Relaxed structures from a DFT study of a free-standing (001) film of 6 cation layers cut from tetragonal (P42/nmc) ZrO2; indexed on a 3.6 × 3.6 × 5.2 Å cell, with 1 × (O added as a peroxide) on each face per 26 Å² cell

They can include metastable forms, forms that only their symmetry keeps from distorting, and reference structures, such as a clean host or a free molecule. Many lattices were held, and may come from another functional. Learned potentials proposed many of the starting structures, and made any amorphous part.

A film (26 O and 12 Zr atoms), relaxed in r2SCAN+rVV10:
38
Lattice="5.0837 0 0 0 5.0837 0 0 0 29.1" pbc="T T F"
O 0.716 0.765 7.001
O 1.772 1.82 7.001
O 3.786 3.834 7.085
Zr 2.53 0.006 8.033
Zr 5.042 2.578 8.033
O 3.786 1.292 9.01
O 1.244 3.834 9.009
O 1.244 1.292 9.623
O 3.785 3.834 9.64
Zr 5.062 0.029 10.633
Zr 2.507 2.558 10.633
O 3.782 1.291 11.65
O 1.24 3.833 11.648
O 1.239 1.291 12.221
O 3.781 3.832 12.231
Zr 2.514 0.021 13.246
Zr 5.053 2.564 13.246
O 3.78 1.295 14.271
O 1.238 3.837 14.267
O 1.238 1.295 14.829
O 3.78 3.837 14.833
Zr 5.054 0.023 15.854
Zr 2.509 2.566 15.854
O 3.779 1.291 16.879
O 1.237 3.833 16.869
O 1.236 1.291 17.45
O 3.778 3.832 17.451
Zr 2.513 0.026 18.467
Zr 5.043 2.555 18.467
O 3.779 1.289 19.476
O 1.237 3.831 19.459
O 1.237 1.289 20.09
O 3.779 3.831 20.091
Zr 5.065 0.003 21.066
Zr 2.493 2.575 21.067
O 1.237 3.831 22.015
O 3.251 0.761 22.099
O 4.307 1.817 22.099
